Relaxed surfaces of AuSeIn2S3K (P3m1)

Miller indices refer to the conventional cell with roughly a = 3.9 Å, c = 14.8 Å. A slab's termination, or an adsorbate's site, needn't be the most stable one. Unless it was free, the lattice is the bulk crystal's, which may come from another functional.

A (01-12) slab (4 Au, 8 In, 4 K, 12 S and 4 Se atoms), relaxed in r2SCAN+rVV10 with the first 14 atoms held:
32
Lattice="3.9085 0 0 0 16.1993 0 0 0 26.7376" pbc="T T F"
In 0 5.417 11.259
S 1.954 7.185 11.687
K 0 9.641 11.8
Au 1.954 1.419 11.856
S 1.954 12.089 11.915
In 0 13.858 12.344
S 1.954 15.55 12.807
Se 0 5.009 13.93
In 1.954 6.832 14.334
S 0 8.6 14.762
Au 0 2.833 14.931
K 1.954 11.055 14.875
S 0 13.504 14.991
In 1.954 15.272 15.419
Se 0 2.173 7.438
In 1.954 3.733 8.371
K 1.954 8.182 8.443
S 0 5.639 8.602
S 0 10.839 8.744
Au 0 0.168 8.816
In 1.954 12.383 9.392
S 0 14.222 9.686
Se 1.954 3.593 10.961
S 0 0.744 15.727
Se 1.954 6.435 17.111
In 0 8.381 17.318
Au 1.954 4.142 17.909
S 1.954 9.932 17.918
S 1.954 15.009 18.062
In 0 0.69 18.232
K 0 12.514 18.225
S 1.954 2.137 19.04

A (11-20) slab (6 Au, 12 In, 6 K, 18 S and 6 Se atoms), relaxed in r2SCAN+rVV10 with the first 16 atoms held:
48
Lattice="6.7697 0 0 0 14.7169 0 0 0 25.3312" pbc="T T F"
Au 0 0.005 11.688
Se 0 2.4 11.688
In 2.257 3.887 11.688
S 4.513 5.314 11.688
K 0 7.498 11.688
S 2.257 9.674 11.688
In 4.513 11.102 11.688
S 0 12.445 11.688
Au 3.385 0.005 13.643
Se 3.385 2.4 13.643
In 5.641 3.887 13.643
S 1.128 5.314 13.643
K 3.385 7.498 13.643
S 5.641 9.674 13.643
In 1.128 11.102 13.643
S 3.385 12.445 13.643
K 6.755 7.536 7.357
Se 0.095 2.496 7.46
S 4.277 5.17 7.688
S 2.466 9.952 7.7
S 6.577 12.516 7.733
Au 6.753 0.104 7.946
In 2.27 3.786 8.072
In 4.473 11.288 8.196
In 5.688 3.918 9.548
K 3.367 7.527 9.583
In 1.079 11.117 9.613
S 1.031 5.403 9.653
S 5.729 9.601 9.67
Se 3.513 2.378 9.851
S 3.24 12.529 9.978
Au 3.373 0.043 10.11
Au 6.757 0.043 15.222
S 6.625 12.529 15.353
Se 0.128 2.378 15.48
S 4.415 5.403 15.678
K 6.751 7.527 15.748
S 2.345 9.601 15.661
In 4.464 11.117 15.718
In 2.303 3.918 15.783
In 1.088 11.288 17.136
In 5.655 3.786 17.259
Au 3.368 0.104 17.385
S 0.892 5.17 17.643
S 5.851 9.952 17.632
S 3.192 12.516 17.598
Se 3.479 2.496 17.871
K 3.37 7.536 17.975

A (01-11) slab (8 Au, 16 In, 8 K, 24 S and 8 Se atoms), relaxed in r2SCAN+rVV10 with the first 26 atoms held:
64
Lattice="7.817 0 0 -1.9542 15.1012 0 0 0 28.7549" pbc="T T F"
Se 1.954 3.097 12.221
Se 5.863 3.097 12.221
In 1.954 12.084 12.47
In 5.863 12.084 12.47
Au 1.954 0.763 12.758
Au 5.863 0.763 12.758
In 0 4.799 12.988
In 3.908 4.799 12.988
S 0 13.646 13.269
S 3.908 13.646 13.269
S 1.954 6.443 13.767
S 5.863 6.443 13.767
K 0 8.824 14.377
K 3.908 8.824 14.377
S 1.954 11.198 14.989
S 5.863 11.198 14.989
Se 0 3.856 15.52
Se 3.908 3.856 15.52
In 0 12.842 15.769
In 3.908 12.842 15.769
Au 0 1.522 16.057
Au 3.908 1.522 16.057
In 1.954 5.558 16.286
In 5.863 5.558 16.286
S 1.954 14.404 16.567
S 5.863 14.404 16.567
K -0.002 7.844 7.402
S 1.932 10.066 8.329
S 5.88 10.06 8.33
Se 0.003 2.425 8.52
Se 3.915 2.433 8.5
In 3.907 11.316 9.335
In -0.002 11.357 9.353
Au -0.009 0.235 9.577
Au 3.925 0.246 9.576
In 1.964 3.785 9.724
In 5.861 3.789 9.724
S 1.966 13.077 10.028
S 5.852 13.069 10.027
S 0 5.613 10.231
S 3.908 5.554 10.382
K 2 8.016 10.834
K 5.817 8.015 10.838
S 3.908 10.427 11.749
S 0 10.427 11.756
S 0 7.204 17.011
S 3.908 7.205 17
K 1.911 9.62 17.874
K 5.906 9.621 17.874
S 0.001 12.045 18.361
S 3.908 11.986 18.5
Se 1.944 4.518 18.863
Se 5.874 4.524 18.864
In 1.945 13.811 18.986
In 5.873 13.808 18.985
Au 1.943 2.117 19.233
Au 5.876 2.125 19.229
In 0 6.41 19.485
In 3.908 6.373 19.465
S -0.001 15.07 20.08
S 3.911 15.071 20.052
S 1.973 7.706 20.421
S 5.843 7.709 20.42
K 3.907 9.952 21.304

A (10-10) slab (4 Au, 8 In, 4 K, 12 S and 4 Se atoms), relaxed in r2SCAN+rVV10 with the first 16 atoms held:
32
Lattice="3.9085 0 0 0 14.7169 0 0 0 30.2277" pbc="T T F"
S 1.954 5.314 12.293
In 1.954 11.102 12.293
Au 0 0.005 13.421
Se 0 2.4 13.421
K 0 7.498 13.421
S 0 12.445 13.421
In 1.954 3.887 14.55
S 1.954 9.674 14.55
S 0 5.314 15.678
In 0 11.102 15.678
Au 1.954 0.005 16.806
Se 1.954 2.4 16.806
K 1.954 7.498 16.806
S 1.954 12.445 16.806
In 0 3.887 17.935
S 0 9.674 17.935
S 1.954 10.283 7.812
In 0 11.245 9.054
K 1.954 7.802 9.628
Se 1.954 2.705 9.695
S 1.954 12.742 10.231
Au 1.954 0.337 10.33
In 0 3.695 11.206
S 0 9.681 11.194
S 1.954 5.319 19.019
In 1.954 11.302 18.988
Au 0 14.508 19.941
Se 0 2.212 20.148
S 0 12.221 20.349
K 0 7.297 20.507
In 1.954 3.88 21.261
S 0 4.917 22.43
